Relaxed structures: Pnma Sr3SiO(100) on F-43m ZnTe(110)

1 cell of Sr3SiO(100) on 3 of ZnTe(110), with [001] along [1-1-2]; the film is strained by +4.8% and +4.7% in the plane and −2.3% along its normal. The learned potential PET-MAD placed the film on the substrate, for up to three pairs of terminations. DFT then relaxed up to 6 Å on each side of the interface, with the rest of the substrate held and the rest of the film rigid, and the same atoms of each slab alone.

The interface (14 O, 14 Si, 42 Sr, 27 Te and 27 Zn atoms), relaxed in r2SCAN+rVV10:
124
Lattice="4.303 6.0853 0 -8.606 6.0853 0 0 0 56" pbc="T T F"
Te -2.155 4.4 6.783
Te 2.148 4.4 6.783
Te -2.155 10.485 6.783
Zn -4.308 5.62 7.511
Zn -0.005 5.62 7.511
Zn -4.308 11.705 7.511
Zn -2.153 3.059 9.044
Zn 2.15 3.059 9.044
Zn -2.153 9.144 9.044
Te -0.003 1.528 9.148
Te -4.306 7.613 9.148
Te -0.003 7.614 9.148
Te -2.151 4.547 11.252
Te 2.152 4.547 11.252
Zn -4.302 6.075 11.295
Zn 0.001 6.075 11.295
Te -2.151 10.633 11.252
Zn -4.302 12.16 11.295
Te 0 1.521 13.418
Zn -2.151 3.043 13.418
Zn 2.151 3.043 13.418
Te -4.303 7.607 13.418
Te 0 7.607 13.418
Zn -2.151 9.128 13.418
Zn 0 0 15.57
Te -6.454 4.564 15.57
Te -2.151 4.564 15.57
Te 2.151 4.564 15.57
Zn -4.303 6.085 15.57
Zn 0 6.085 15.57
Te 0 1.521 17.721
Zn -2.151 3.043 17.721
Zn 2.151 3.043 17.721
Te -4.303 7.607 17.721
Te 0 7.607 17.721
Zn -2.151 9.128 17.721
Te 2.174 4.587 19.845
Zn -0.034 6.029 19.815
Zn -8.57 6.086 19.844
Te -6.451 4.572 19.869
Te -2.192 4.553 19.861
Zn -4.33 6.153 19.96
Zn -2.22 2.869 21.864
Te -0.069 7.512 21.928
Zn -2.184 9.036 21.92
Te 0.112 1.562 21.988
Zn -6.306 9.17 21.972
Te -4.312 7.508 22.254
Zn -4.174 11.843 23.753
Te 2.039 4.848 24.072
Te -2.302 4.046 24.209
Te -2.207 10.233 24.355
Sr -0.537 6.736 25.053
Zn -4.307 5.07 25.624
Zn -0.541 3.067 25.749
Sr -5.15 8.524 25.701
Sr 2.584 5.76 27.279
O 0.194 7.275 27.263
O -4.216 10.112 27.443
Si 0.493 2.537 27.646
Si -3.873 6.106 27.617
Sr -2.06 8.712 27.594
Sr -2.882 2.978 28.442
Sr -7.025 5.794 28.615
Sr -0.584 5.733 29.025
Sr -5.239 8.963 29.272
O -1.976 4.06 30.645
Si 2.289 5.622 30.744
O -6.341 7.091 30.718
Si -2.023 8.611 30.729
Sr -0.105 2.22 30.781
Sr -3.913 5.85 30.77
Sr -3.457 2.563 32.216
Sr -7.229 5.234 32.216
Sr -0.779 5.235 32.57
Sr -5.609 8.647 32.572
Si -4.148 5.576 34.041
Sr 2.562 5.943 34.103
O 0.156 7.106 34.13
O -4.151 10.149 34.129
Si 0.155 2.551 34.214
Sr -2.252 8.267 34.157
Sr -3.214 2.889 35.684
Sr -6.992 5.56 35.687
Sr -0.533 5.561 36.042
Sr -5.368 8.977 36.045
Si -1.998 8.637 37.511
Sr -0.101 2.181 37.577
O -1.998 4.062 37.6
Sr -3.893 5.945 37.624
O -6.297 7.104 37.601
Si 2.305 5.576 37.686
Sr -3.457 2.563 39.158
Sr -7.229 5.234 39.159
Sr -0.779 5.235 39.512
Sr -5.609 8.647 39.515
Si -4.148 5.576 40.984
Sr 2.562 5.943 41.045
O 0.156 7.106 41.072
Sr -2.252 8.267 41.099
O -4.151 10.149 41.071
Si 0.155 2.551 41.156
Sr -3.214 2.889 42.626
Sr -6.992 5.56 42.629
Sr -0.533 5.561 42.984
Sr -5.368 8.977 42.987
Si -2.033 8.576 44.403
Sr -0.051 2.251 44.515
O -1.995 4.078 44.523
Si 2.295 5.562 44.536
Sr -3.889 5.946 44.508
O -6.276 7.109 44.521
Sr -3.47 2.475 45.916
Sr -7.3 5.184 45.918
Sr -0.961 5.173 46.703
Sr -5.591 8.445 46.702
Sr 2.42 5.745 47.718
Si -4.28 5.391 47.782
Si -0.049 2.254 47.879
O 0.204 7.276 47.9
Sr -2.191 8.351 47.909
O -3.994 10.242 47.901
Sr -2.941 2.838 49.261
Sr -7.136 5.801 49.261

The strained slab of Pnma Sr3SiO(100) alone (14 O, 14 Si and 42 Sr atoms), relaxed in r2SCAN+rVV10:
70
Lattice="4.303 6.0853 0 -8.606 6.0853 0 0 0 38.4" pbc="T T F"
Sr -1.084 5.275 7.521
Sr -5.471 8.371 7.521
Sr 2.43 5.763 8.935
Si -3.949 5.872 8.94
O 0.081 6.924 8.891
O -4.299 10.016 8.892
Si 0.315 2.775 9.001
Sr -2.095 8.505 9.047
Sr -3.019 2.9 10.098
Sr -7.059 5.763 10.104
Sr -0.591 5.686 10.871
Sr -5.246 8.977 10.873
Sr -0.093 2.204 12.279
O -2.011 4.028 12.267
Sr -3.975 5.833 12.282
O -6.335 7.085 12.267
Si -2.009 8.616 12.255
Si 2.332 5.628 12.353
Sr -3.47 2.548 13.815
Sr -7.242 5.218 13.816
Sr -0.793 5.219 14.17
Sr -5.622 8.631 14.172
Si -4.161 5.561 15.641
Sr 2.549 5.927 15.703
O 0.143 7.09 15.729
O -4.164 10.133 15.728
Si 0.142 2.536 15.813
Sr -2.265 8.251 15.757
Sr -3.227 2.873 17.284
Sr -7.005 5.545 17.287
Sr -0.547 5.546 17.642
Sr -5.381 8.961 17.645
Si -2.011 8.621 19.11
Sr -0.114 2.165 19.177
O -2.011 4.047 19.2
Sr -3.906 5.929 19.223
O -6.311 7.088 19.201
Si 2.292 5.561 19.285
Sr -3.47 2.548 20.758
Sr -7.242 5.218 20.758
Sr -0.793 5.219 21.112
Sr -5.622 8.631 21.114
Si -4.161 5.561 22.583
Sr 2.549 5.927 22.645
O 0.143 7.09 22.672
Sr -2.265 8.251 22.699
O -4.164 10.133 22.671
Si 0.142 2.536 22.756
Sr -3.227 2.873 24.226
Sr -7.005 5.545 24.229
Sr -0.547 5.546 24.584
Sr -5.381 8.961 24.587
Si -2.046 8.561 26.003
Sr -0.064 2.235 26.115
O -2.008 4.063 26.123
Si 2.282 5.547 26.136
Sr -3.902 5.93 26.108
O -6.289 7.093 26.121
Sr 0.82 8.545 27.516
Sr -3.01 11.253 27.518
Sr -0.975 5.157 28.302
Sr -5.604 8.429 28.302
Sr 2.407 5.73 29.318
Si -4.293 5.375 29.382
Si -0.063 2.239 29.478
O 0.191 7.26 29.5
Sr -2.204 8.335 29.509
O -4.007 10.227 29.501
Sr -2.954 2.822 30.86
Sr -7.149 5.785 30.86
